Relaxed surfaces of NiIn2 (Fm-3m)

Miller indices refer to the conventional cell with roughly a = 6.2 Å. A slab's termination, or an adsorbate's site, needn't be the most stable one. Unless it was free, the lattice is the bulk crystal's, which may come from another functional.

A (111) slab (4 In and 2 Ni atoms), relaxed in RPBE:
6
Lattice="4.4656 0 0 -2.2328 3.8673 0 0 0 19.8092" pbc="T T F"
In 2.233 1.289 7.154
Ni 0 0 8.085
In 0 2.578 9.005
In 0 0 10.804
Ni 0 2.578 11.725
In 2.233 1.289 12.655

A (111) slab with H added as an adsorbate (1 H, 12 In and 6 Ni atoms), relaxed in RPBE with the first 9 atoms held:
19
Lattice="0 7.7346 0 -6.6984 3.8673 0 0 0 19.8092" pbc="T T F"
In -2.233 1.289 5.904
In -4.466 5.156 5.904
In 0 5.156 5.904
Ni 0 0 6.835
Ni -2.233 3.867 6.835
Ni -4.466 7.735 6.835
In -4.466 2.578 7.755
In 0 2.578 7.755
In -2.233 6.446 7.755
In -0.011 0.015 9.538
In -2.203 3.85 9.548
In -4.484 7.736 9.538
Ni -4.47 2.593 10.487
Ni -2.248 6.442 10.487
Ni -0.003 2.58 10.632
In -2.275 8.992 11.434
In -6.692 9.076 11.434
In -4.438 5.141 11.451
H -6.333 6.234 12.124

A (111) slab with CO added as an adsorbate (1 C, 12 In, 6 Ni and 1 O atoms), relaxed in RPBE with the first 9 atoms held:
20
Lattice="0 7.7346 0 -6.6984 3.8673 0 0 0 19.8092" pbc="T T F"
In -2.233 1.289 5.904
In -4.466 5.156 5.904
In 0 5.156 5.904
Ni 0 0 6.835
Ni -2.233 3.867 6.835
Ni -4.466 7.735 6.835
In -4.466 2.578 7.755
In 0 2.578 7.755
In -2.233 6.446 7.755
In -6.624 3.825 9.556
In -2.307 3.825 9.556
In -4.466 7.82 9.556
Ni 0 2.578 10.463
Ni -2.233 6.445 10.463
Ni -4.465 2.578 10.972
In -2.086 1.205 11.397
In -0.146 5.072 11.398
In -4.466 5.325 11.399
C -4.463 2.576 12.742
O -4.461 10.308 13.911

A (111) slab (12 In and 6 Ni atoms), relaxed in RPBE with the first 9 atoms held:
18
Lattice="0 7.7346 0 -6.6984 3.8673 0 0 0 19.8092" pbc="T T F"
In -2.233 1.289 5.904
In -4.466 5.156 5.904
In 0 5.156 5.904
Ni 0 0 6.835
Ni -2.233 3.867 6.835
Ni -4.466 7.735 6.835
In -4.466 2.578 7.755
In 0 2.578 7.755
In -2.233 6.446 7.755
In -6.697 3.866 9.559
In -2.234 3.866 9.559
In -4.466 7.736 9.559
Ni -4.466 2.578 10.485
Ni 0 2.578 10.479
Ni -2.233 6.445 10.479
In -2.23 1.288 11.46
In -4.466 5.159 11.46
In -0.002 5.155 11.46
